Relaxed structures: amorphous Sn39Zn35Hf26 oxide

A learned potential made each cell by melting and quenching, and DFT then relaxed it at 0 K.

A cell of the glass, with its volume free (Hf10O63Sn15Zn13), relaxed in r2SCAN+rVV10:
101
Lattice="10.8255 0 0 0 10.8255 0 0 0 10.8255" pbc="T T T"
Sn 9.718 1.23 0.125
Hf 6.048 10.817 0.13
Hf 1.957 9.669 0.236
O 0.931 0.741 0.424
O 0.749 5.346 0.438
O 8.672 6.767 0.388
O 7.78 1.018 0.747
O 0.144 8.657 0.678
O 5.144 1.815 0.812
Zn 2.224 6.428 0.761
O 10.061 3.058 0.958
O 2.422 3.357 1.01
Sn 4.314 3.467 1.535
Zn 8.386 3.975 1.471
O 2.501 8.149 1.452
O 3.813 5.57 1.634
O 5.959 6.94 1.56
O 8.28 9.042 1.701
Hf 0.721 4.006 2.026
O 2.68 10.612 1.979
O 9.878 0.463 2.146
O 5.996 10.411 2.192
Zn 4.378 0.626 2.287
Sn 7.832 7.151 2.325
Zn 0.401 7.737 2.439
Sn 7.953 0.031 2.636
O 5.844 4.238 2.612
O 8.438 5.291 2.805
Hf 1.004 0.625 2.868
O 1.439 2.409 3.09
O 0.677 5.783 3.06
Zn 3.034 9.037 3.145
Sn 4.97 6.006 3.36
O 4.322 2.164 3.458
O 9.516 7.5 3.502
O 10.184 3.65 3.607
O 7.807 1.725 3.905
O 6.672 7.032 4.042
O 4.076 7.768 4.149
O 1.321 8.476 4.091
Zn 6.202 3.052 4.164
O 3.224 5.299 4.266
Hf 9.9 5.552 4.342
O 2.43 0.078 4.407
O 7.906 9.959 4.481
O 10.715 0.484 4.653
Sn 9.66 2.23 4.859
Zn 9.159 8.643 5.036
Sn 2.309 6.907 5.129
Zn 5.694 8.472 5.093
O 5.667 4.759 5.211
Hf 3.966 1.19 5.255
O 5.296 10.353 5.321
O 8.699 4.186 5.612
Sn 7.067 0.463 5.815
O 0.516 6.169 5.79
O 5.793 2.001 5.867
O 8.865 6.731 5.938
Hf 1.24 10.113 5.939
Zn 3.855 4.526 6.018
O 3.058 2.81 6.204
Sn 7.191 5.578 6.155
O 0.053 3.01 6.36
O 8.646 1.586 6.53
O 2.318 8.491 6.468
O 10.37 8.969 6.514
O 6.336 7.333 6.658
O 2.972 0.286 6.849
O 3.335 6.187 6.863
O 7.609 10.055 7.324
O 0.476 0.497 7.397
Sn 1.62 2.155 7.441
Sn 10.338 7.119 7.36
Hf 9.369 3.368 7.72
Zn 9.399 0.138 7.921
O 7.477 4.54 7.898
Sn 2.972 7.686 8.204
O 4.724 8.956 8.156
Hf 6.675 8.516 8.251
O 9.825 5.278 8.465
O 1.066 6.956 8.6
Hf 3.917 0.016 8.704
O 8.779 7.68 8.706
O 0.727 3.292 8.866
O 2.862 1.697 9.002
O 5.717 0.977 9.141
O 9.129 2.034 9.14
O 2.282 9.466 9.094
Zn 0.804 5.17 9.402
O 6.34 6.693 9.378
Sn 8.099 5.713 9.538
O 9.679 10.364 9.775
Zn 6.16 2.809 9.921
O 3.436 6.819 9.953
O 7.079 9.282 10.126
Zn 1.778 2.348 10.401
O 4.848 4.168 10.446
O 7.553 4.108 10.596
Sn 9.101 8.693 10.656
O 4.099 10.242 10.67
Sn 5.065 6.106 10.801

A cell of the glass, with its volume free (Hf10O64Sn15Zn14), relaxed in r2SCAN+rVV10:
103
Lattice="10.9368 0 0 0 10.9368 0 0 0 10.9368" pbc="T T T"
O 9.347 3.211 0.028
Zn 0.671 9.808 0.208
O 7.988 10.724 0.157
O 1.744 2.27 0.307
Hf 2.668 4.087 0.383
O 2.232 7.24 0.455
Sn 3.244 0.869 0.573
O 7.033 6.373 0.573
Sn 8.884 7.082 0.689
Zn 6.151 10.04 0.764
O 4.145 2.728 0.993
O 10.64 0.202 1.158
O 4.142 5.37 1.205
O 4.649 8.085 1.535
O 9.825 8.587 1.462
O 4.956 0.308 1.693
Sn 5.874 2.119 1.844
Zn 0.697 1.624 1.887
O 6.811 3.911 1.877
O 1.681 4.965 1.929
Hf 8.984 3.589 2.012
Hf 8.976 10.351 1.968
Sn 5.911 5.638 2.061
O 9.318 5.558 2.149
Sn 3.003 6.862 2.283
O 7.162 9.331 2.276
O 2.438 0.834 2.457
O 7.893 1.636 2.528
O 10.766 3.07 2.749
O 2.159 8.787 2.817
O 7.214 6.595 3.355
Hf 5.98 8.304 3.447
O 4.713 6.528 3.516
Sn 1.265 4.243 3.75
Sn 3.13 10.469 3.744
O 5.508 2.324 3.938
O 9.419 10.375 3.888
O 8.419 3.928 4.014
O 1.988 6.513 4.043
O 3.283 4.173 4.14
Hf 9.051 5.974 4.218
O 9.962 7.749 4.329
Sn 0.906 8.274 4.331
O 4.529 9.277 4.361
Sn 7.434 2.299 4.581
O 1.326 10.293 4.716
O 1.639 2.494 4.786
O 10.861 5.116 4.931
Zn 3.97 5.735 5.204
O 7.092 8.638 5.169
O 7.356 0.54 5.45
O 3.567 0.732 5.398
Hf 3.902 2.805 5.433
Hf 8.717 9.977 5.641
Sn 1.112 0.972 5.943
O 5.352 4.291 5.939
O 8.443 5.906 6.125
O 10.113 0.642 6.275
O 1.264 7.966 6.289
Zn 0.935 5.939 6.434
O 7.838 2.948 6.491
O 4.504 7.073 6.502
Sn 5.933 8.454 6.833
O 2.629 5.063 6.907
Sn 7.048 4.718 7.022
Zn 3.002 8.2 7.007
O 9.6 8.722 7.036
O 2.582 2.197 7.105
O 4.369 9.607 7.346
Zn 6.881 0.874 7.366
Zn 9.46 2.095 7.43
O 5.188 1.825 7.45
O 7.207 9.827 7.539
O 1.651 10.719 7.539
Hf 3.581 0.445 7.691
O 6.865 6.901 7.743
Zn 0.405 9.249 7.79
Sn 8.962 7.028 7.922
O 10.864 3.187 8.128
O 10.856 6.273 8.098
Zn 1.881 3.662 8.174
Zn 4.013 5.608 8.201
O 8.307 1.135 8.597
O 5.971 4.454 8.686
O 8.491 5.1 8.668
O 2.557 7.891 8.861
Sn 5.183 2.725 9.355
O 3.56 3.867 9.423
Zn 7.623 9.689 9.445
Sn 10.191 4.405 9.536
O 3.975 1.047 9.596
O 4.669 6.703 9.603
Zn 6.523 6.288 9.656
O 8.338 7.839 9.731
O 0.091 8.751 9.664
Hf 1.044 6.995 9.798
O 1.304 4.809 9.871
O 5.603 9.359 10.026
Zn 8.326 1.597 10.407
Hf 3.957 8.336 10.468
O 10.266 6.082 10.679
O 6.447 2.13 10.758
O 2.625 10 10.921

A cell of the glass, with its volume free (Hf10O63Sn15Zn13), relaxed in r2SCAN+rVV10:
101
Lattice="10.7358 0 0 0 10.7358 0 0 0 10.7358" pbc="T T T"
O 8.152 3.16 0.071
Hf 10.107 4.061 0.134
Zn 9.534 9.937 0.113
Sn 1.566 0.82 0.282
Hf 2.893 5.79 0.443
O 5.426 9.599 0.392
O 10.063 6.095 0.478
O 7.156 6.142 0.596
O 4.843 4.756 0.701
O 0.113 2.226 0.853
Sn 4.056 2.845 0.942
O 8.079 0.563 1.131
O 8.836 8.317 1.192
O 3.24 7.492 1.427
O 0.452 10.271 1.431
O 2.693 1.56 1.766
O 2.709 4.291 1.962
Sn 4.673 8.773 2.038
Zn 1.717 8.923 2.166
O 10.215 4.476 2.27
Zn 9.886 0.729 2.385
Zn 1.165 3.042 2.363
Hf 9.831 6.686 2.397
Zn 6.758 0.985 2.515
Zn 6.8 6.218 2.493
O 5.13 2.146 2.608
O 0.735 7.451 2.711
Zn 7.971 9.227 2.725
O 3.27 9.86 2.891
O 6.146 9.884 3.134
O 7.521 4.599 3.22
O 5.275 7.153 3.164
Zn 3.484 0.981 3.525
O 8.1 7.44 3.547
O 10.467 2.143 3.611
Zn 6.117 3.402 3.747
O 9.347 10.116 3.751
Zn 3.014 4.329 3.918
O 7.683 2.041 4.002
Sn 9.244 3.799 3.951
O 2.466 2.545 4.237
O 9.765 5.868 4.375
O 4.867 4.604 4.747
O 2.512 5.995 4.72
O 1.278 0.011 4.912
Sn 4.49 6.698 4.955
Zn 5.494 9.896 4.979
Sn 0.894 2.012 5.333
O 0.224 3.937 5.329
O 4.026 8.583 5.307
O 4.017 0.466 5.499
Sn 8.343 6.892 5.505
O 0.461 7.934 5.497
Hf 10.244 9.68 5.475
Sn 0.689 5.925 5.683
O 8.345 3.748 5.874
O 6.465 6.543 5.949
Sn 7.806 1.752 6.03
O 6.761 0.034 6.242
O 9.698 1.007 6.203
O 5.902 2.506 6.175
Hf 2.57 9.763 6.197
O 8.56 8.75 6.335
Sn 5.167 4.267 6.787
O 9.559 6.001 6.929
O 4.26 6.059 6.893
O 1.421 2.033 7.246
O 0.637 9.956 7.248
Sn 4.713 1.209 7.279
O 1.536 5.21 7.413
O 3.815 3.012 7.563
O 2.364 8.266 7.554
Sn 9.016 4.189 7.743
O 5.473 8.906 7.714
Hf 7.359 9.539 7.864
O 3.385 10.592 7.936
Zn 10.553 1.118 8.04
O 7.962 2.382 8.093
Zn 5.847 6.911 8.099
O 6.288 4.852 8.331
Hf 2.84 6.517 8.315
Hf 1.951 3.508 8.68
O 5.888 0.448 8.802
O 10.493 3.289 8.803
O 7.43 7.769 8.85
Hf 1.071 8.994 9.052
O 8.396 10.609 9.223
O 3.403 4.872 9.332
O 8.616 5.152 9.44
Sn 4.405 9.404 9.419
O 4.382 7.33 9.496
O 9.995 8.407 9.451
O 0.292 0.178 9.619
O 1.733 7.126 9.87
Sn 7.382 1.411 10.03
O 2.809 2.175 10.029
Sn 8.669 7.115 10.223
Hf 6.611 4.485 10.318
O 2.572 9.796 10.329
O 5.731 2.551 10.506
O 1.3 4.476 10.474

A cell of the glass, with its volume free (Hf10O64Sn15Zn14), relaxed in r2SCAN+rVV10:
103
Lattice="10.8201 0 0 0 10.8201 0 0 0 10.8201" pbc="T T T"
Zn 9.895 3.663 0.18
Sn 7.992 10.614 0.178
Sn 1.84 5.722 0.269
Sn 2.469 8.86 0.382
Sn 6.68 2.875 0.522
O 2.61 1.208 0.563
Sn 7.824 5.765 0.677
O 2.864 4.07 0.762
O 0.897 10.04 0.77
O 4.93 2.038 1.06
Zn 5.701 8.562 1.244
O 0.026 2.392 1.294
O 2.961 7.162 1.343
O 4.009 9.711 1.343
O 9.009 7.226 1.418
O 6.317 4.634 1.659
O 6.643 10.371 1.688
O 8.006 2.152 1.915
O 9.223 4.685 1.875
O 9.217 10.455 2.014
O 1.054 5.543 2.231
Hf 4.013 0.704 2.282
O 0.546 8.049 2.537
O 6.267 7.306 2.625
Zn 2.455 3.897 2.657
Hf 0.275 10.087 2.779
Hf 10.034 6.315 2.956
Sn 7.598 0.583 3.141
Hf 9.804 2.954 3.093
O 2.199 0.203 3.179
Hf 5.47 5.569 3.279
Sn 2.159 6.991 3.297
O 3.54 2.453 3.526
O 3.518 5.479 3.458
O 5.664 1.029 3.635
O 10.665 1.047 3.79
O 0.953 3.302 3.785
Zn 7.229 8.216 4.117
O 9.631 4.657 4.243
O 3.065 8.412 4.245
O 8.538 1.992 4.519
O 8.904 7.264 4.459
Sn 1.918 1.689 4.641
O 5.862 4.093 4.614
O 8.103 10.183 4.644
O 10.816 9.452 4.68
O 0.713 6.5 4.771
O 5.785 9.292 4.886
Sn 5.137 2.297 5.128
O 5.764 6.607 5.106
Hf 9.761 0.266 5.517
Zn 0.675 4.626 5.48
Zn 8.625 5.542 5.649
Sn 4.373 8.221 5.673
O 3.59 1.234 5.836
Sn 10.468 7.946 5.975
O 0.938 0.709 6.174
O 1.763 3.152 6.239
Zn 6.758 10.38 6.15
Zn 8.276 2.782 6.394
O 6.523 1.496 6.529
Hf 5.641 5.273 6.624
O 10.111 3.907 6.794
O 7.47 4.499 6.798
O 3.745 6.675 6.818
O 9.512 9.532 6.891
O 4.796 3.493 6.956
O 3.854 9.637 7.04
O 9.414 6.652 7.059
O 9.443 1.366 7.199
O 1.274 8.433 7.158
Zn 1.98 10.251 7.212
Zn 3.272 2.427 7.399
Hf 0.46 2.351 7.676
O 6.477 9.264 7.723
O 1.012 5.709 7.844
O 6.067 6.457 8.182
Sn 2.341 7.125 8.237
Zn 6.062 2.187 8.37
Hf 10.052 5.198 8.459
Zn 9.805 10.471 8.539
O 0.926 0.44 8.768
Hf 4.853 10.03 8.768
O 4.383 1.144 8.907
O 2.194 2.806 8.953
Sn 7.223 7.87 9.085
O 10.37 3.205 9.188
O 3.356 8.824 9.407
O 3.231 5.943 9.602
O 8.693 6.491 9.576
O 5.325 3.63 9.781
Zn 5.119 5.613 9.762
O 8.76 9.087 9.831
O 6.972 1.322 10.025
O 9.594 0.696 10.2
O 1.154 7.648 10.168
O 6.151 9.343 10.211
Sn 3.612 2.62 10.358
O 7.993 4.068 10.399
O 0.007 5.376 10.436
Zn 10.061 7.678 10.594
Sn 0.677 1.073 10.726
O 6.294 6.85 10.75

A cell of the glass, with its volume free (Hf10O63Sn15Zn13), relaxed in r2SCAN+rVV10:
101
Lattice="10.8074 0 0 0 10.8074 0 0 0 10.8074" pbc="T T T"
Zn 8.459 6.505 0.025
Zn 7.37 9.362 0.025
O 10.087 2.88 0.301
O 9.428 0.156 0.45
O 2.224 2.082 0.617
Sn 3.346 3.861 0.591
O 7.254 1.863 0.776
O 4.4 5.511 0.837
Zn 0.609 7.174 0.951
O 10.801 8.992 1.115
O 4.833 2.504 1.242
O 7.407 5.295 1.318
O 9.876 6.189 1.344
O 2.628 9.888 1.6
Hf 3.385 0.865 1.739
Sn 5.823 6.422 1.762
Zn 0.542 2.621 1.922
O 7.743 9.173 1.903
O 2.084 6.884 2.038
O 2.088 4.026 2.164
O 5.077 8.214 2.324
Sn 9.588 10.044 2.278
O 5.264 0.354 2.551
Sn 6.432 2.026 2.624
Sn 8.938 4.995 2.6
Zn 3.03 8.411 2.754
O 10.75 0.754 3.014
O 10.319 3.731 3.245
Sn 6.251 9.596 3.231
Sn 2.12 5.51 3.445
O 7.643 3.441 3.462
O 2.641 1.409 3.64
O 7.608 0.371 3.709
O 5.853 5.851 3.67
O 5.133 2.924 3.95
O 9.487 9.107 4.076
O 8.668 6.144 4.18
O 1.792 9.19 4.244
O 3.308 7.017 4.368
Sn 1.238 0.243 4.498
O 2.716 4.145 4.802
Zn 9.388 3.213 4.904
Sn 6.317 4.314 4.883
O 0.773 6.153 4.921
O 5.861 8.864 5.041
Zn 5.141 7.062 5.078
O 4.594 0.496 5.297
Hf 3.708 2.235 5.37
Hf 9.592 7.387 5.43
Hf 8.641 10.53 5.438
Sn 2.04 7.846 5.748
O 10.631 10.77 5.912
O 8.9 1.662 6.098
O 0.175 3.297 6.092
O 7.889 4.006 6.104
O 5.342 5.492 6.223
O 1.966 1.121 6.285
Sn 1.584 4.66 6.396
O 8.531 8.789 6.423
O 5.513 2.868 6.479
O 0.317 8.04 6.728
O 3.295 9.056 6.742
Hf 5.106 10.082 6.734
O 7.029 0.017 6.782
Zn 7.16 1.945 7.031
O 9.044 6.239 7.022
O 2.605 6.369 7.023
Hf 10.727 1.617 7.23
O 3.126 3.436 7.163
Zn 2.396 10.467 7.684
Sn 4.914 4.253 7.842
Hf 8.289 4.673 7.978
O 5.979 8.541 8.001
O 4.252 0.595 8.097
O 0.707 5.228 8.132
Zn 7.784 9.437 8.152
Zn 10.152 7.115 8.383
O 9.498 3.003 8.461
O 9.769 0.379 8.697
Zn 2.954 1.989 8.705
O 1.12 2.378 8.725
O 6.554 5.382 8.668
O 7.072 2.562 8.917
O 4.092 5.643 8.967
Hf 2.24 6.48 9.047
Sn 5.41 7.119 9.207
O 1.584 10.289 9.388
O 8.953 8.514 9.539
O 4.371 3.095 9.574
O 9.398 5.383 9.568
O 7.111 0.06 9.701
Sn 0.172 3.946 9.66
O 0.73 7.655 9.741
O 3.594 7.926 9.724
Hf 8.716 1.656 10.03
Sn 10.59 9.698 10.009
Hf 5.671 1.538 10.209
O 1.874 4.88 10.341
Zn 3.083 9.574 10.498
O 4.367 0.201 10.773
O 6.587 7.46 10.799

A cell of the glass, with its volume free (Hf10O64Sn15Zn14), relaxed in r2SCAN+rVV10:
103
Lattice="10.803 0 0 0 10.803 0 0 0 10.803" pbc="T T T"
Sn 7.589 2.814 0.004
Hf 2.283 3.342 0.047
O 6.33 6.335 0.157
O 9.28 7.158 0.629
Zn 5.124 4.82 0.744
Sn 2.85 7.171 0.682
O 4.711 0.444 0.809
O 8.503 4.63 0.805
O 9.299 1.996 0.881
Hf 10.631 8.623 1.025
O 7.744 10.2 1.203
O 0.714 10.568 1.398
Hf 5.701 9.659 1.492
O 1.013 2.508 1.631
O 3.685 3.318 1.568
Hf 10.22 3.874 1.673
O 6.736 2.402 1.838
Zn 7.778 6.446 1.834
O 4.193 8.343 1.791
O 3.742 5.907 2.097
O 1.476 7.742 2.153
Sn 4.725 1.668 2.318
Zn 8.256 0.827 2.372
O 0.76 5.128 2.524
O 6.281 5.238 2.652
O 6.678 8.066 2.736
Zn 2.661 4.5 2.933
Sn 1.038 0.981 3.005
O 10.113 8.6 3.043
O 5.831 0.056 3.224
O 3.014 0.994 3.201
O 9.073 3.577 3.347
Hf 5.088 6.933 3.254
O 9.92 0.812 3.403
Hf 6.986 3.615 3.575
O 8.916 6.395 3.552
Sn 0.142 6.748 3.636
Zn 2.344 8.78 3.648
Zn 8.318 8.389 3.797
O 5.176 2.716 4.022
O 7.673 1.649 4.287
O 0.702 2.571 4.448
O 3.93 8.076 4.444
O 1.455 10.334 4.638
Hf 9.543 2.156 4.934
O 2.787 4.627 4.86
O 1.444 7.509 4.961
Zn 3.135 0.584 5.085
O 5.043 5.986 5.127
Hf 6.495 0.262 5.197
Zn 8.826 5.367 5.275
O 10.734 5.464 5.315
O 7.658 9.44 5.315
Zn 4.184 3.326 5.54
O 7.287 4.208 5.463
O 4.679 10.624 5.724
Sn 1.203 3.917 5.926
Hf 3.248 6.865 5.989
O 9.866 0.607 6.184
O 2.733 2.118 6.218
O 7.723 6.704 6.189
Sn 0.371 9.942 6.304
O 9.851 3.393 6.553
Sn 6.171 5.396 6.725
O 10.114 8.324 6.722
O 6.756 1.414 6.94
O 1.888 5.666 7.124
Zn 0.149 6.598 7.066
Sn 7.973 8.433 7.12
O 2.89 8.511 7.111
O 5.152 3.661 7.178
Zn 4.465 9.718 7.396
O 5.952 8.509 7.614
Zn 8.549 1.189 7.728
O 4.455 6.241 7.657
O 1.244 3.259 7.879
O 1.414 10.556 7.893
O 8.3 10.142 8.051
Sn 2.408 1.54 8.159
O 4.223 0.639 8.379
Sn 5.564 2.157 8.532
Zn 3.213 4.998 8.531
O 9.984 5.716 8.522
Sn 10.223 3.669 8.609
O 6.809 5.811 8.558
Zn 2.174 8.671 8.869
O 9.993 1.671 8.962
O 3.449 3.074 9.157
O 8.323 3.829 9.203
O 8.139 7.886 9.155
Sn 5.639 7.375 9.283
O 7.158 1.167 9.665
Hf 8.423 5.964 9.841
O 3.769 7.835 9.815
Sn 7.877 9.895 9.971
O 1.761 1.449 10.097
O 5.784 3.416 10.186
O 6.077 9.112 10.345
O 1.273 8.075 10.448
O 9.883 9.925 10.36
O 0.304 3.954 10.519
O 2.872 5.303 10.505
Sn 10.737 0.913 10.674
